Relaxed surfaces of SrAuIn4 (Cmcm)

Miller indices refer to the conventional cell with roughly a = 4.7 Å, b = 17.4 Å, c = 7.7 Å. A slab's termination, or an adsorbate's site, needn't be the most stable one. Unless it was free, the lattice is the bulk crystal's, which may come from another functional.

A (112) slab (8 Au, 32 In and 8 Sr atoms), relaxed in r2SCAN:
48
Lattice="8.9272 0 0 -2.4112 11.8067 0 0 0 25.7992" pbc="T T F"
In 3.449 11.375 7.552
In 4.706 4.812 8.009
Au 4.665 2.006 8.219
Sr 4.949 8.251 8.164
In 7.33 2.468 8.392
In 1.789 6.719 8.54
In 7.656 5.606 8.624
In -0.704 8.818 8.697
In 6.439 11.49 8.78
In 2.89 0.07 8.916
Sr 1.605 3.263 8.881
Au 1.984 9.474 9.154
In 4.737 3.102 10.729
Au 3.253 5.558 10.747
Sr 3.734 11.782 11.126
In 3.505 8.372 11.19
In 5.968 6.039 11.252
In 6.482 9.208 11.444
In 7.73 3.335 11.472
In 0.531 10.213 11.552
In 0.511 0.638 11.681
Sr 0.269 6.769 11.749
Au 3.217 1.208 12.18
In 1.781 3.74 12.276
In 3.529 6.46 13.523
Au 2.093 8.992 13.62
Sr 5.041 3.432 14.05
In 4.799 9.562 14.118
In 2.369 11.793 14.247
In 6.507 6.865 14.327
In 7.755 0.992 14.355
In -0.657 4.161 14.547
In 1.806 1.828 14.61
Sr -0.835 10.225 14.673
Au 2.057 4.643 15.052
In 0.573 7.098 15.07
Au 3.326 0.727 16.646
Sr 3.706 6.937 16.918
In 2.42 10.13 16.884
In 5.388 10.517 17.019
In 6.014 1.382 17.102
In 6.582 4.594 17.175
In 3.521 3.482 17.259
In 6.907 7.732 17.407
Sr 0.362 1.949 17.635
Au 0.645 8.195 17.58
In 0.605 5.389 17.79
In -0.549 10.631 18.247

A (100) slab (10 Au, 40 In and 10 Sr atoms), relaxed in r2SCAN:
60
Lattice="7.6885 0 0 0 17.2411 0 0 0 24.679" pbc="T T F"
In 0.404 3.04 7.463
In 3.44 3.04 7.463
In 4.248 14.201 7.463
In 7.284 14.201 7.463
Sr 1.922 6.316 7.62
In 5.766 7.372 7.621
In 1.922 9.869 7.621
Sr 5.766 10.925 7.62
In 0 0 7.911
In 3.844 0 7.911
Au 5.766 4.588 7.851
Au 1.922 12.653 7.851
In 0 8.621 9.852
In 3.844 8.621 9.852
In 1.922 1.213 9.99
Sr 5.766 2.18 10.03
Au 1.922 3.969 10.004
In 4.227 5.546 10.012
In 7.306 5.546 10.012
In 0.383 11.696 10.012
In 3.462 11.696 10.012
Au 5.766 13.272 10.004
Sr 1.922 15.061 10.03
In 5.766 16.028 9.99
In 0 0 12.34
In 3.844 0 12.34
In 0.407 3.1 12.34
In 3.437 3.1 12.34
Au 5.766 4.71 12.34
Sr 1.922 6.501 12.34
In 5.766 7.502 12.34
In 1.922 9.74 12.34
Sr 5.766 10.74 12.34
Au 1.922 12.531 12.34
In 4.251 14.141 12.34
In 7.281 14.141 12.34
Sr 5.766 2.18 14.649
Sr 1.922 15.061 14.649
In 1.922 1.213 14.689
Au 1.922 3.969 14.675
In 4.227 5.546 14.667
In 7.306 5.546 14.667
In 0.383 11.696 14.667
In 3.462 11.696 14.667
Au 5.766 13.272 14.675
In 5.766 16.028 14.689
In 0 8.621 14.827
In 3.844 8.621 14.827
In 0 0 16.768
In 3.844 0 16.768
Au 5.766 4.588 16.828
Au 1.922 12.653 16.828
Sr 1.922 6.316 17.059
In 5.766 7.372 17.058
In 1.922 9.869 17.058
Sr 5.766 10.925 17.059
In 0.404 3.04 17.216
In 3.44 3.04 17.216
In 4.248 14.201 17.216
In 7.284 14.201 17.216

A (010) slab (8 Au, 32 In and 8 Sr atoms), relaxed in r2SCAN:
48
Lattice="7.6885 0 0 0 9.279 0 0 0 32.6411" pbc="T T F"
In 0.086 0 7.837
In 3.758 0 7.837
In 1.922 2.241 8.776
In 1.922 7.038 8.776
Sr 5.766 2.275 9.683
Sr 5.766 7.004 9.683
In 0.42 4.64 10.618
In 3.424 4.64 10.618
In 0.416 0 10.876
In 3.428 0 10.876
Au 1.922 2.35 11.686
Au 1.922 6.929 11.686
Au 5.766 4.64 12.291
Au 5.766 0 12.462
In 4.256 2.345 13.173
In 7.276 2.345 13.173
In 4.256 6.934 13.173
In 7.276 6.934 13.173
Sr 1.922 0 14.159
Sr 1.922 4.64 14.158
In 5.766 4.64 15.138
In 5.766 0 15.216
In 0 2.32 16.321
In 3.844 2.32 16.321
In 0 6.959 16.321
In 3.844 6.959 16.321
In 1.922 0 17.425
In 1.922 4.64 17.503
Sr 5.766 0 18.483
Sr 5.766 4.64 18.483
In 0.412 2.345 19.468
In 3.432 2.345 19.468
In 0.412 6.934 19.468
In 3.432 6.934 19.468
Au 1.922 0 20.179
Au 1.922 4.64 20.35
Au 5.766 2.35 20.955
Au 5.766 6.929 20.955
In 4.261 0 21.765
In 7.272 0 21.765
In 4.264 4.64 22.023
In 7.268 4.64 22.023
Sr 1.922 2.275 22.958
Sr 1.922 7.004 22.958
In 5.766 2.241 23.865
In 5.766 7.038 23.865
In 3.93 0 24.804
In 7.602 0 24.804

A (150) slab (8 Au, 32 In and 8 Sr atoms), relaxed in r2SCAN:
48
Lattice="7.6885 0 0 0 14.4515 0 0 0 25.7478" pbc="T T F"
In 1.922 6.36 8.13
Au 1.922 11.462 8.124
In 0.361 9.159 8.341
In 3.483 9.159 8.341
Sr 1.922 0.504 8.436
In 5.766 1.096 8.834
In 0.271 3.617 8.775
In 3.573 3.617 8.775
In 4.333 12.599 8.775
In 7.2 12.599 8.775
Sr 5.766 6.649 8.927
Au 5.766 10.192 9.604
Au 1.922 7.866 10.638
In 1.922 2.425 11.187
In 0.423 5.518 11.219
In 3.421 5.518 11.219
Sr 1.922 11.369 11.186
In 4.011 0.011 11.409
In 7.521 0.011 11.409
In 4.238 8.907 11.702
In 7.295 8.907 11.702
Sr 5.766 3.113 11.78
In 5.766 11.854 11.855
Au 5.766 6.536 12.36
Au 1.922 4.192 13.388
In 1.922 13.325 13.892
In 0.394 1.821 14.046
In 3.451 1.821 14.046
Sr 1.922 7.615 13.968
In 0.167 10.717 14.339
In 3.677 10.717 14.339
In 4.267 5.21 14.529
In 7.266 5.21 14.529
In 5.766 8.303 14.561
Sr 5.766 13.81 14.562
Au 5.766 2.862 15.11
Au 1.922 0.536 16.143
Sr 1.922 4.079 16.821
In 1.922 9.632 16.914
In 4.115 7.111 16.973
In 7.418 7.111 16.973
In 0.488 12.58 16.973
In 3.356 12.58 16.973
Sr 5.766 10.224 17.312
In 4.205 1.569 17.407
In 7.328 1.569 17.407
In 5.766 4.368 17.618
Au 5.766 13.717 17.623
